Relaxed point defects in Ba3InScO5Cu2Te2 (I4mm)

Each is one defect in a periodic cell, named by the atoms that it adds and removes. Nearby atoms may have rearranged, and its site needn't be the most stable one. Unless it was free, the lattice is the bulk crystal's, which may come from another functional.

O in place of one In atom (Ba15Cu10In4O26Sc5Te10, charge -3), loosely relaxed in r2SCAN:
70
Lattice="8.5339 4.267 0 4.267 -8.5339 0 2.1335 2.1335 -14.5574" pbc="T T T"
Ba 8.332 -4.453 -14.437
Ba 12.982 -0.2 -14.432
Ba 4.086 0.202 -14.43
Ba 8.743 4.455 -14.425
In 10.588 -2.156 -12.582
In 6.383 -2.051 -12.585
In 10.693 2.048 -12.574
In 6.483 2.151 -12.585
O 6.409 -4.103 -12.5
O 12.641 -2.133 -12.502
O 4.43 2.132 -12.497
O 10.666 4.1 -12.499
O 10.671 -4.27 -12.282
O 4.273 -2.134 -12.27
O 8.531 -2.126 -12.234
O 6.411 0.005 -12.222
O 10.669 -0.009 -12.212
O 8.543 2.115 -12.242
Ba 8.338 -4.466 -10.77
Ba 13.005 -0.201 -10.776
Ba 4.075 0.197 -10.779
Ba 8.74 4.458 -10.776
Ba 8.538 -0.007 -10.605
O 6.4 -6.404 -10.188
Te 10.601 -2.217 -8.925
Te 6.337 -2.066 -8.904
Te 10.759 2.058 -8.905
Te 6.478 2.202 -8.91
Te 6.409 -6.404 -8.211
Cu 10.687 -0.115 -7.364
Cu 8.635 2.185 -7.358
Cu 10.651 -4.261 -7.285
Cu 8.458 -2.163 -7.33
Cu 4.286 -2.102 -7.272
Cu 6.35 0.083 -7.336
Cu 6.376 -3.963 -7.191
Cu 12.491 -2.118 -7.186
Cu 2.107 -0.308 -7.187
Cu 4.586 2.15 -7.183
Te 8.534 0.015 -5.822
Te 4.217 -4.23 -5.708
Te 8.554 -4.246 -5.705
Te 4.273 -0.008 -5.697
Te 8.493 4.247 -5.696
Ba 6.401 -2.116 -4.002
Ba 6.387 -6.39 -3.914
Ba 2.127 -2.129 -3.912
Ba 10.652 -2.123 -3.906
Ba 6.408 2.11 -3.902
O 6.381 -4.233 -2.402
O 8.506 -2.151 -2.395
O 4.287 -2.113 -2.398
O 6.424 -0.031 -2.378
O 10.663 0.006 -2.365
O 4.264 2.133 -2.378
O 4.258 -6.372 -2.309
O 10.641 -4.274 -2.299
O 2.154 0.004 -2.31
O 8.536 2.104 -2.289
Sc 8.529 4.272 -2.086
Sc 8.497 -4.287 -2.035
Sc 4.249 -4.222 -2.04
Sc 4.299 0.014 -2.042
Sc 8.553 -0.04 -2.023
O 8.538 4.272 -0.213
O 8.392 -4.202 -0.121
O 4.327 -4.116 -0.124
Ba 6.4 -2.133 -0.126
O 8.49 -0.163 -0.112
O 4.394 -0.068 -0.126

Te in place of one Ba atom (Ba14Cu10In5O25Sc5Te11, charge +2), loosely relaxed in r2SCAN:
70
Lattice="8.5339 4.267 0 4.267 -8.5339 0 2.1335 2.1335 -14.5574" pbc="T T T"
Ba 8.577 4.241 -14.451
Ba 4.248 -0.042 -14.448
Ba 8.555 0.035 -14.437
Ba 12.769 0.02 -14.444
Ba 8.537 -4.268 -14.333
In 6.405 -6.396 -12.528
In 6.409 -2.13 -12.525
In 10.675 -2.139 -12.53
In 6.403 2.13 -12.526
In 10.673 2.132 -12.492
O 4.275 -2.124 -12.355
O 12.806 -2.137 -12.36
O 6.406 -4.263 -12.306
O 10.671 -4.27 -12.31
O 8.543 -2.134 -12.308
O 6.41 0 -12.34
O 10.679 -0.006 -12.336
O 4.271 2.14 -12.315
O 8.536 2.121 -12.347
O 10.666 4.27 -12.348
Ba 4.288 0.01 -10.558
Ba 12.8 -0.011 -10.553
Ba 8.539 4.268 -10.555
Ba 8.546 -4.254 -10.521
Ba 8.54 -0.002 -10.533
Te 6.417 -6.404 -8.831
Te 6.388 -2.127 -8.816
Te 10.69 -2.137 -8.778
Te 6.424 2.137 -8.805
Te 10.689 2.147 -8.837
Cu 6.421 -4.266 -7.277
Cu 8.512 -2.241 -7.264
Cu 12.86 -2.138 -7.271
Cu 2.067 0.003 -7.283
Cu 6.262 -0.003 -7.268
Cu 10.778 0.04 -7.265
Cu 4.294 2.13 -7.269
Cu 8.562 2.261 -7.27
Cu 10.634 -4.278 -7.178
Cu 4.271 -2.118 -7.195
Te 8.521 0.01 -5.824
Te 4.321 -4.298 -5.707
Te 8.483 -4.322 -5.663
Te 4.182 0.044 -5.705
Te 8.56 4.317 -5.669
Ba 2.12 -2.152 -4.069
Ba 6.4 -2.114 -4.071
Ba 10.655 -2.122 -4.075
Ba 6.403 2.119 -4.068
Te 6.399 -6.402 -3.323
O 4.558 -6.406 -2.459
O 3.973 2.135 -2.458
O 6.393 -4.57 -2.449
O 2.14 0.3 -2.446
O 10.667 -4.27 -2.266
O 8.441 -2.159 -2.274
O 4.263 -2.135 -2.271
O 10.69 -0.099 -2.259
O 6.378 0.09 -2.261
O 8.627 2.152 -2.267
Sc 4.186 -4.21 -2.027
Sc 8.594 -4.189 -2.032
Sc 4.348 -0.062 -2.026
Sc 8.534 -0.006 -1.995
Sc 8.474 4.182 -2.032
O 4.318 -8.5 -0.098
O 4.309 -4.311 -0.094
O 8.49 -4.298 -0.097
O 4.238 0.044 -0.094
O 8.536 -0.006 -0.056

Te in place of one Ba atom (Ba14Cu10In5O25Sc5Te11, charge -2), loosely relaxed in r2SCAN:
70
Lattice="8.5339 4.267 0 4.267 -8.5339 0 2.1335 2.1335 -14.5574" pbc="T T T"
Ba 8.55 -4.213 -14.465
Ba 8.521 4.261 -14.529
O 6.271 -4.167 -12.964
O 4.313 2.049 -12.988
In 6.442 -6.324 -12.556
In 6.403 -2.103 -12.586
O 8.534 -1.962 -12.562
In 6.378 2.145 -12.597
O 10.808 -4.273 -12.531
In 10.652 -2.148 -12.498
In 10.678 2.155 -12.502
O 10.705 0.021 -12.253
O 4.272 -2.097 -12.19
O 12.796 -2.111 -12.166
O 8.538 2.121 -12.224
O 10.65 4.282 -12.204
O 6.353 0.03 -12.136
Ba 8.489 -0.023 -10.621
Ba 12.877 -0.003 -10.599
Ba 4.242 0.084 -10.578
Ba 8.507 4.281 -10.6
Te 7.618 -5.153 -10.283
Te 10.484 -2.206 -8.983
Te 10.682 2.062 -8.86
Te 6.333 -2.029 -8.721
Te 6.448 2.176 -8.742
Te 6.306 -6.448 -8.212
Cu 10.652 -0.126 -7.364
Cu 10.595 -4.181 -7.28
Cu 8.484 -2.212 -7.265
Cu 8.572 2.034 -7.273
Cu 4.214 -2.083 -7.204
Cu 12.305 -2.085 -7.176
Cu 6.424 0.088 -7.193
Cu 2.269 -0.349 -7.1
Cu 6.406 -3.952 -7
Cu 4.523 2.085 -7.012
Te 8.569 4.3 -5.808
Te 4.201 -4.24 -5.658
Te 8.595 -0.039 -5.696
Te 8.582 -4.252 -5.609
Te 4.312 -0.021 -5.547
Ba 2.117 -2.102 -3.907
Ba 6.443 -2.137 -3.911
Ba 10.699 -2.118 -3.879
Ba 6.445 2.146 -3.922
Ba 6.401 -6.392 -3.842
O 4.28 -2.108 -2.401
O 6.454 0.015 -2.351
O 10.68 -4.253 -2.347
O 8.558 -2.115 -2.263
O 10.67 0.022 -2.291
O 4.304 2.143 -2.256
O 8.549 2.144 -2.313
O 4.267 -6.377 -2.187
O 6.422 -4.246 -2.24
O 2.136 0.009 -2.182
Sc 8.566 -4.263 -1.984
Sc 4.264 -4.202 -1.994
Sc 4.321 -0.006 -2.021
Sc 8.546 0.014 -1.993
Sc 8.517 4.271 -1.949
O 8.664 -4.209 -0.053
O 4.212 -3.912 -0.1
Ba 2.114 -2.104 -0.059
O 4.554 -0.133 -0.115
O 8.287 4.098 -0.062
Ba 6.45 -2.135 -0.017
Ba 10.64 -2.135 -0.023
O 8.537 0.04 -0.043

Te in place of one Ba atom (Ba14Cu10In5O25Sc5Te11, charge -4), relaxed in r2SCAN:
70
Lattice="8.5339 4.267 0 4.267 -8.5339 0 2.1335 2.1335 -14.5574" pbc="T T T"
Ba 8.32 -4.281 -14.461
Ba 8.554 0.018 -14.546
Ba 12.739 0.037 -14.528
O 10.707 -4.301 -13.508
O 8.441 -1.891 -12.808
O 4.12 1.884 -12.846
O 6.127 -4.259 -12.586
In 10.555 -2.367 -12.583
In 6.279 2.294 -12.576
In 6.326 -6.401 -12.545
In 6.372 -2.108 -12.532
In 10.629 2.16 -12.482
O 4.235 -2.049 -12.201
O 10.688 0.025 -12.227
O 8.49 2.175 -12.199
O 12.722 -2.233 -12.12
O 6.394 0.047 -12.12
O 10.588 4.264 -12.145
Te 9.397 -4.311 -10.688
Ba 8.58 -0.083 -10.649
Ba 12.802 -0.036 -10.618
Ba 4.327 0.153 -10.612
Ba 8.489 4.251 -10.413
Te 6.545 -2.277 -8.907
Te 6.548 -6.334 -8.814
Te 10.817 2.193 -8.767
Te 6.646 1.918 -8.459
Te 10.811 -1.995 -8.431
Cu 4.525 -2.196 -7.273
Cu 1.997 0.098 -7.277
Cu 6.293 -4.284 -7.242
Cu 10.509 -4.332 -7.191
Cu 8.508 -2.11 -7.179
Cu 13.088 -2.118 -7.154
Cu 6.422 -0.351 -7.179
Cu 4.392 2.195 -7.207
Cu 10.676 0.209 -7.084
Cu 8.84 2.139 -7.084
Te 4.201 -0.02 -5.726
Te 8.427 -4.254 -5.634
Te 4.292 -4.235 -5.569
Te 8.518 -0.009 -5.559
Te 8.503 4.284 -5.61
Ba 10.647 -2.134 -3.962
Ba 6.332 2.12 -3.964
Ba 2.106 -2.11 -3.924
Ba 6.378 -2.105 -3.898
Ba 6.402 -6.409 -3.823
O 10.631 -4.274 -2.393
O 4.23 -2.138 -2.382
O 4.23 -6.388 -2.257
O 8.518 -2.103 -2.338
O 6.386 0.021 -2.279
O 10.629 0.003 -2.332
O 8.503 2.135 -2.312
O 6.378 -4.249 -2.181
O 2.094 -0.007 -2.175
O 4.262 2.128 -2.231
Sc 4.22 -4.236 -2.012
Sc 8.531 -4.241 -1.961
Sc 8.527 -0.003 -2.031
Sc 8.457 4.265 -2.019
Sc 4.251 -0.033 -1.945
O 12.505 -4.311 -0.103
O 4.046 -4.149 -0.093
O 8.687 -3.918 -0.082
O 4.347 -0.42 -0.08
O 8.531 0.009 -0.057
Ba 6.475 2.1 -0.087
Ba 2.128 -2.134 -0.036

Te in place of one Ba atom (Ba14Cu10In5O25Sc5Te11, charge -3, atomic moments summing to 0.6 μB), relaxed in r2SCAN:
70
Lattice="8.5339 4.267 0 4.267 -8.5339 0 2.1335 2.1335 -14.5574" pbc="T T T"
Ba 8.427 -4.283 -14.482
Ba 12.769 0.016 -14.533
O 6.482 4.17 -13.227
O 8.445 -1.947 -12.967
O 6.204 -4.264 -12.58
In 10.589 -2.281 -12.574
In 6.395 -2.125 -12.582
O 4.222 1.944 -12.628
In 6.361 2.165 -12.594
In 6.381 -6.395 -12.516
In 10.646 2.126 -12.498
O 4.251 -2.089 -12.206
O 10.707 -0.008 -12.227
O 8.51 2.12 -12.177
O 10.627 4.247 -12.21
O 12.775 -2.205 -12.147
O 6.418 0.01 -12.114
Ba 8.599 -0.154 -10.627
Ba 12.853 -0.024 -10.606
Ba 4.331 0.058 -10.574
Te 9.324 -3.84 -10.54
Ba 8.497 4.244 -10.506
Te 6.586 -6.347 -8.856
Te 6.524 -2.222 -8.805
Te 10.781 2.139 -8.765
Te 6.614 1.963 -8.598
Te 10.847 -2.077 -8.418
Cu 6.292 -4.305 -7.262
Cu 4.478 -2.11 -7.259
Cu 1.999 0.083 -7.291
Cu 10.553 -4.413 -7.17
Cu 13.171 -2.112 -7.162
Cu 6.32 -0.2 -7.182
Cu 4.434 2.191 -7.204
Cu 8.561 -2.007 -7.145
Cu 10.512 0.129 -7.093
Cu 8.783 2.14 -7.107
Te 4.219 -4.243 -5.662
Te 8.425 -4.241 -5.669
Te 4.155 0.019 -5.693
Te 8.495 4.284 -5.632
Te 8.438 0.032 -5.546
Ba 10.621 -2.136 -3.963
Ba 2.084 -2.119 -3.935
Ba 6.351 -2.131 -3.931
Ba 6.316 2.142 -3.938
Ba 6.373 -6.385 -3.834
O 10.636 -4.269 -2.362
O 4.218 -2.15 -2.409
O 10.603 -0.005 -2.353
O 4.212 -6.394 -2.253
O 8.49 -2.12 -2.33
O 6.366 0.009 -2.3
O 8.491 2.131 -2.298
O 6.362 -4.253 -2.177
O 2.087 -0.008 -2.209
O 4.239 2.124 -2.19
Sc 4.187 -4.243 -2.019
Sc 8.526 -4.245 -1.975
Sc 4.237 -0.046 -1.988
Sc 8.507 -0.005 -2.032
Sc 8.474 4.265 -2.01
O 12.623 -4.334 -0.076
O 3.967 -4.139 -0.113
O 8.733 -4.026 -0.085
Ba 6.417 -2.131 -0.069
O 4.315 -0.407 -0.109
O 8.514 -0.01 -0.06
Ba 6.437 2.139 -0.076
Ba 2.086 -2.118 -0.006

Te in place of one Cu atom (Ba15Cu9In5O25Sc5Te11, charge +1), loosely relaxed in r2SCAN:
70
Lattice="8.5339 4.267 0 4.267 -8.5339 0 2.1335 2.1335 -14.5574" pbc="T T T"
In 6.359 -6.391 -12.567
In 6.372 -2.121 -12.553
In 6.377 2.116 -12.592
In 10.661 -2.104 -12.542
In 10.652 2.105 -12.533
O 10.663 -4.268 -12.4
O 10.617 4.258 -12.375
O 4.248 -2.142 -12.261
O 8.515 -2.109 -12.326
O 6.358 0.002 -12.295
O 4.232 2.128 -12.344
O 8.508 2.108 -12.32
O 6.348 -4.256 -12.246
O 12.788 -2.135 -12.236
O 10.682 -0.001 -12.178
Ba 8.523 -4.263 -10.762
Ba 4.184 0.02 -10.7
Ba 8.463 4.218 -10.679
Ba 8.5 0.006 -10.626
Ba 12.798 -0.01 -10.542
Te 10.573 -2.188 -8.865
Te 6.314 2.182 -8.872
Te 10.582 2.057 -8.828
Te 6.218 -6.834 -8.707
Te 6.203 -1.73 -8.735
Te 7.047 -4.282 -7.794
Cu 10.989 -4.281 -7.354
Cu 10.675 -0.119 -7.282
Cu 8.421 2.187 -7.264
Cu 4.069 -2.121 -7.168
Cu 12.544 -2.144 -7.158
Cu 8.515 -2.001 -7.249
Cu 4.313 2.049 -7.181
Cu 2.18 -0.375 -7.06
Cu 6.392 0.346 -7.085
Te 4.19 -4.246 -5.675
Te 8.551 0.05 -5.709
Te 8.896 -4.255 -5.608
Te 4.282 0.007 -5.602
Te 8.593 4.26 -5.625
Ba 6.418 -6.348 -3.935
Ba 6.426 -2.154 -3.942
Ba 2.131 -2.145 -3.875
Ba 10.715 -2.071 -3.881
Ba 6.46 2.1 -3.835
O 4.295 -6.379 -2.273
O 6.423 -4.252 -2.253
O 10.687 -4.251 -2.258
O 4.281 -2.135 -2.28
O 8.551 -2.13 -2.307
O 2.138 0.022 -2.264
O 6.412 -0.023 -2.25
O 10.669 0.005 -2.199
O 8.547 2.126 -2.186
O 4.283 2.151 -2.239
Sc 4.277 -4.253 -2.004
Sc 8.569 -4.243 -1.991
Sc 4.268 -0.006 -2.034
Sc 8.538 -0.027 -1.972
Sc 8.539 4.291 -2.008
O 4.252 -8.461 -0.07
Ba 6.421 -6.391 -0.116
O 4.27 -4.272 -0.063
O 8.573 -4.178 -0.053
Ba 2.106 -2.125 -0.071
Ba 6.377 -2.138 -0.08
O 4.259 -0.036 -0.098
Ba 10.682 -2.118 -0.033
O 8.526 -0.097 -0.041
Ba 6.394 2.118 -0.036

Te in place of one Sc atom (Ba15Cu10In5O25Sc4Te11, charge +1), loosely relaxed in r2SCAN:
70
Lattice="8.5339 4.267 0 4.267 -8.5339 0 2.1335 2.1335 -14.5574" pbc="T T T"
Ba 8.501 0.013 -14.551
Ba 12.81 0.026 -14.552
Ba 8.523 -4.298 -14.548
Ba 4.266 -0.001 -14.517
Ba 8.558 4.251 -14.546
In 10.667 -2.135 -12.573
In 6.407 -6.397 -12.514
In 6.391 -2.137 -12.513
In 6.401 2.123 -12.514
In 10.663 2.142 -12.522
O 10.675 -4.253 -12.392
O 8.551 -2.143 -12.401
O 12.784 -2.127 -12.407
O 10.661 -0.016 -12.395
O 6.4 -4.267 -12.266
O 4.248 -2.135 -12.28
O 6.406 -0.016 -12.269
O 4.281 2.139 -12.268
O 8.535 2.129 -12.279
O 10.663 4.281 -12.268
Ba 8.546 -4.262 -10.591
Ba 4.266 -0.001 -10.566
Ba 8.544 -0.015 -10.602
Ba 12.792 0.003 -10.602
Ba 8.535 4.272 -10.605
Te 6.391 -6.41 -8.864
Te 6.401 -2.128 -8.865
Te 10.691 -2.118 -8.876
Te 6.427 2.123 -8.857
Te 10.667 2.131 -8.8
Cu 6.38 -4.271 -7.336
Cu 10.705 -4.242 -7.346
Cu 12.812 -2.162 -7.275
Cu 4.285 -2.108 -7.268
Cu 8.549 -2.085 -7.339
Cu 2.127 0.039 -7.271
Cu 6.411 -0.025 -7.28
Cu 10.641 -0.034 -7.275
Cu 4.291 2.127 -7.348
Cu 8.526 2.133 -7.267
Te 8.543 -4.256 -5.859
Te 4.265 -4.27 -5.748
Te 4.272 0.023 -5.741
Te 8.519 -0.003 -5.719
Te 8.526 4.264 -5.719
Ba 6.396 -6.403 -3.97
Ba 2.134 -2.135 -3.967
Ba 6.381 -2.135 -3.97
Ba 10.67 -2.133 -3.966
Ba 6.404 2.135 -3.967
O 4.268 -6.402 -2.304
O 4.273 -2.16 -2.291
O 2.155 0.011 -2.293
O 6.395 -0.001 -2.303
O 10.641 -0.017 -2.287
O 8.519 2.156 -2.294
O 6.393 -4.276 -2.076
Te 8.529 -4.267 -2.12
O 10.672 -4.258 -2.067
O 8.52 -2.132 -2.079
O 4.273 2.124 -2.076
Sc 4.207 -4.279 -1.976
Sc 4.27 -0.058 -1.975
Sc 8.52 0.055 -1.979
Sc 8.591 4.274 -1.978
O 8.524 -4.265 -0.227
O 4.161 -4.29 -0.043
O 4.281 -0.11 -0.043
O 0.111 0.018 -0.044
O 8.514 0.111 -0.048

Te in place of one In atom (Ba15Cu10In4O25Sc5Te11, charge +1), relaxed in r2SCAN:
70
Lattice="8.5339 4.267 0 4.267 -8.5339 0 2.1335 2.1335 -14.5574" pbc="T T T"
O 6.402 -6.4 -14.412
Te 6.4 -6.4 -12.49
O 6.372 -4.29 -12.499
O 12.827 -2.16 -12.501
In 6.391 -2.094 -12.55
In 10.631 -2.141 -12.546
In 6.438 2.147 -12.548
In 10.678 2.099 -12.545
O 4.242 2.163 -12.503
O 10.696 4.296 -12.503
O 8.497 -2.161 -12.257
O 8.573 2.166 -12.256
O 10.668 -4.264 -12.235
O 4.268 -2.127 -12.241
O 6.374 0.041 -12.245
O 10.701 -0.036 -12.241
Ba 8.524 -4.262 -10.568
Ba 4.273 0.007 -10.565
Ba 8.537 0.003 -10.57
Ba 12.805 0.005 -10.562
Ba 8.546 4.27 -10.568
Te 6.406 -2.133 -8.816
Te 10.679 -2.14 -8.844
Te 6.402 2.149 -8.839
Te 10.678 2.147 -8.816
Te 6.402 -6.395 -8.721
Cu 10.652 -4.262 -7.277
Cu 8.559 -2.175 -7.269
Cu 4.279 -2.109 -7.27
Cu 6.375 0.022 -7.27
Cu 10.675 -0.014 -7.277
Cu 8.532 2.133 -7.268
Cu 6.387 -4.249 -7.212
Cu 12.774 -2.15 -7.226
Cu 2.133 0.005 -7.202
Cu 4.305 2.126 -7.231
Te 8.532 -0.01 -5.753
Te 4.242 -4.255 -5.706
Te 8.543 -4.274 -5.699
Te 4.272 -0.004 -5.69
Te 8.512 4.252 -5.705
Ba 6.4 -2.135 -3.964
Ba 6.386 -6.408 -3.935
Ba 2.12 -2.126 -3.932
Ba 10.671 -2.14 -3.929
Ba 6.408 2.129 -3.929
O 6.387 -4.268 -2.275
O 4.261 -2.123 -2.278
O 8.534 -2.145 -2.279
O 6.413 -0.001 -2.269
O 10.665 0 -2.273
O 4.265 2.135 -2.28
O 4.264 -6.426 -2.175
O 10.691 -4.27 -2.168
O 2.105 0.002 -2.172
O 8.533 2.156 -2.17
Sc 4.262 -4.255 -2.014
Sc 8.523 -4.27 -2.01
Sc 4.275 0.003 -2.013
Sc 8.536 -0.016 -2.005
Sc 8.529 4.268 -1.925
Ba 6.419 -6.356 -0.063
O 8.435 -4.281 -0.067
O 4.252 -4.166 -0.07
Ba 2.173 -2.152 -0.063
Ba 6.397 -2.134 -0.109
Ba 10.627 -2.112 -0.063
O 8.554 -0.103 -0.064
O 4.365 0.016 -0.069
Ba 6.378 2.091 -0.061

Ba in place of one O atom (Ba16Cu10In5O24Sc5Te10, charge +2), loosely relaxed in r2SCAN:
70
Lattice="8.5339 4.267 0 4.267 -8.5339 0 2.1335 2.1335 -14.5574" pbc="T T T"
In 5.824 -0.556 -12.84
In 2.185 1.868 -12.735
In 10.725 -2.067 -12.583
In 10.778 2.174 -12.643
In 6.414 2.478 -12.61
O 8.202 -5.587 -12.457
Ba 6.711 -3.372 -12.362
O 8.611 2.242 -12.434
O 8.625 -1.873 -12.325
O 13.023 -1.806 -12.295
O 10.771 0.064 -12.34
O 10.853 4.221 -12.084
O 10.798 -4.085 -11.978
O 4.349 -2.054 -12.026
O 6.087 0.909 -11.338
Ba 8.557 0.161 -10.592
Ba 8.649 4.312 -10.501
Ba 12.576 0.075 -10.364
Ba 8.897 -4.358 -10.109
Ba 4.134 -0.004 -10.046
Te 6.5 -2.121 -8.901
Te 6.338 -6.228 -8.746
Te 10.673 -2.031 -8.665
Te 10.619 2.178 -8.58
Te 6.526 2.177 -8.444
Cu 4.412 -2.37 -7.273
Cu 6.408 -4.053 -7.187
Cu 12.791 -2.399 -7.186
Cu 8.491 -2.27 -7.199
Cu 6.504 -0.108 -7.186
Cu 2.085 0.228 -7.186
Cu 4.19 1.977 -7.18
Cu 10.72 -4.117 -7.101
Cu 10.616 0.064 -7.099
Cu 8.62 1.839 -6.997
Te 4.28 -0.201 -5.8
Te 4.288 -4.444 -5.726
Te 8.506 -4.376 -5.696
Te 8.501 -0.242 -5.561
Te 8.565 4.099 -5.622
Ba 6.431 -6.545 -4.096
Ba 2.17 -2.292 -4.141
Ba 10.66 -2.27 -4.056
Ba 6.346 1.985 -4.098
Ba 6.332 -2.318 -3.938
O 4.271 -6.566 -2.496
O 8.478 2.001 -2.477
O 10.633 -4.388 -2.382
O 2.14 -0.138 -2.382
O 10.642 -0.125 -2.375
O 4.271 2 -2.374
O 6.396 -4.425 -2.279
O 8.506 -2.269 -2.267
O 6.373 -0.133 -2.293
Sc 8.458 4.175 -2.254
O 4.237 -2.279 -2.195
Sc 8.495 -0.151 -2.178
Sc 8.527 -4.409 -2.094
Sc 4.287 -0.15 -2.06
Sc 4.25 -4.473 -2.045
Ba 1.883 -2.211 -0.694
Ba 6.453 -6.585 -0.495
Ba 10.542 -2.28 -0.295
Ba 6.4 1.999 -0.309
O 8.488 4.076 -0.257
O 4.205 -4.949 -0.168
O 8.598 -0.003 -0.193
O 8.62 -4.43 -0.116
Ba 6.546 -2.223 -0.113
O 4.235 0.13 -0.103

Ba in place of one O atom (Ba16Cu10In5O24Sc5Te10, charge +4), loosely relaxed in r2SCAN:
70
Lattice="8.5339 4.267 0 4.267 -8.5339 0 2.1335 2.1335 -14.5574" pbc="T T T"
O 6.402 -2.139 -14.513
O 2.134 2.123 -14.529
O 6.4 2.145 -14.543
Ba 8.565 -4.341 -14.338
Ba 4.238 0.076 -14.337
Ba 8.543 4.268 -14.309
Ba 8.006 -0.012 -14.21
Ba 13.334 0.006 -14.167
O 10.673 0.006 -13.116
In 10.669 -2.099 -12.617
In 10.682 2.112 -12.612
In 6.429 -6.458 -12.352
In 6.392 2.195 -12.379
In 6.412 -2.13 -12.299
O 12.795 -2.058 -12.261
O 4.28 2.135 -12.264
O 8.549 2.074 -12.281
O 6.488 -4.275 -12.213
O 10.698 -4.229 -12.226
O 4.261 -2.227 -12.213
O 8.561 -2.036 -12.229
O 6.337 0.017 -12.222
O 10.657 4.234 -12.212
Ba 8.595 -4.235 -10.49
Ba 4.257 -0.025 -10.475
Ba 8.522 0.033 -10.471
Ba 8.531 4.274 -10.493
Ba 12.819 -0.01 -10.442
Te 6.432 -6.387 -8.885
Te 10.657 2.119 -8.863
Te 6.431 -2.134 -8.819
Te 10.675 -2.08 -8.826
Te 6.415 2.151 -8.77
Cu 12.838 -2.195 -7.359
Cu 4.245 -2.123 -7.359
Cu 2.11 0.028 -7.38
Cu 6.423 -4.303 -7.318
Cu 10.547 -4.199 -7.293
Cu 8.569 -2.085 -7.295
Cu 6.505 -0.001 -7.293
Cu 10.559 0.047 -7.282
Cu 8.596 1.95 -7.287
Cu 4.249 2.23 -7.292
Te 4.247 -4.283 -5.867
Te 4.249 0.014 -5.871
Te 8.532 4.209 -5.874
Te 8.476 -4.218 -5.708
Te 8.539 -0.059 -5.624
Ba 10.828 -2.145 -4.156
Ba 6.382 2.143 -4.249
Ba 6.336 -6.467 -4.087
Ba 6.233 -2.16 -4.136
Ba 2.179 -2.084 -4.078
O 4.387 1.8 -2.537
O 8.384 2.457 -2.525
O 6.544 -4.181 -2.311
O 10.307 -3.955 -2.296
O 6.743 -0.34 -2.259
O 10.519 -0.105 -2.314
O 4.303 -6.349 -2.242
O 4.216 -2.202 -2.24
O 2.128 -0.008 -2.175
Sc 8.499 -4.873 -2.095
Sc 8.55 0.594 -2.099
Sc 4.249 -4.278 -1.941
Sc 4.193 -0.138 -1.943
Sc 8.602 4.396 -1.935
Ba 8.56 -2.134 -1.225
O 8.483 -4.666 -0.138
O 8.601 0.404 -0.138

Ba in place of one O atom (Ba16Cu10In5O24Sc5Te10, charge +1, atomic moments summing to 0.7 μB), loosely relaxed in r2SCAN:
70
Lattice="8.5339 4.267 0 4.267 -8.5339 0 2.1335 2.1335 -14.5574" pbc="T T T"
In 5.847 -0.563 -12.89
In 2.191 2.004 -12.655
In 10.697 -2.103 -12.585
In 10.79 2.195 -12.64
In 6.375 2.447 -12.604
O 4.184 2.886 -12.545
Ba 6.737 -3.331 -12.36
O 10.773 0.099 -12.377
O 8.61 2.259 -12.436
O 12.818 -1.992 -12.326
O 8.639 -1.846 -12.315
O 10.889 4.258 -12.204
O 4.382 -2.057 -12.028
O 10.781 -4.123 -11.929
O 6.174 0.816 -11.334
Ba 8.58 0.165 -10.592
Ba 8.673 4.321 -10.561
Ba 12.609 0 -10.443
Ba 8.892 -4.416 -10.122
Ba 4.128 0.021 -10.114
Te 6.502 -2.139 -8.926
Te 6.353 -6.25 -8.699
Te 10.666 -2.052 -8.664
Te 10.657 2.164 -8.598
Te 6.546 2.165 -8.45
Cu 4.435 -2.356 -7.277
Cu 6.404 -4.054 -7.189
Cu 12.779 -2.404 -7.176
Cu 8.474 -2.252 -7.191
Cu 6.451 -0.142 -7.194
Cu 2.057 0.2 -7.179
Cu 4.228 1.976 -7.177
Cu 10.713 -4.128 -7.095
Cu 10.573 0.038 -7.101
Cu 8.655 1.863 -7.003
Te 4.263 -0.202 -5.766
Te 4.267 -4.43 -5.726
Te 8.502 -4.374 -5.681
Te 8.474 -0.221 -5.554
Te 8.545 4.1 -5.596
Ba 6.416 -6.532 -4.089
Ba 2.164 -2.28 -4.104
Ba 6.333 1.995 -4.069
Ba 10.645 -2.251 -4.044
Ba 6.327 -2.31 -3.933
O 4.257 -6.556 -2.512
O 8.474 2.016 -2.471
O 10.618 -4.373 -2.369
O 2.134 -0.123 -2.365
O 10.637 -0.114 -2.369
O 4.259 2.006 -2.387
O 6.379 -4.418 -2.307
O 8.5 -2.258 -2.257
O 6.383 -0.132 -2.317
O 4.233 -2.273 -2.199
Sc 8.496 -0.133 -2.168
Sc 8.443 4.193 -2.227
Sc 8.504 -4.404 -2.096
Sc 4.3 -0.143 -2.059
Sc 4.242 -4.463 -2.031
Ba 1.836 -2.157 -0.643
Ba 6.461 -6.591 -0.482
Ba 10.54 -2.296 -0.262
O 4.208 -4.986 -0.17
O 8.59 0.009 -0.194
Ba 6.405 2.047 -0.218
O 8.471 4.105 -0.239
O 8.558 -4.451 -0.133
Ba 6.563 -2.165 -0.081
O 4.317 0.129 -0.122
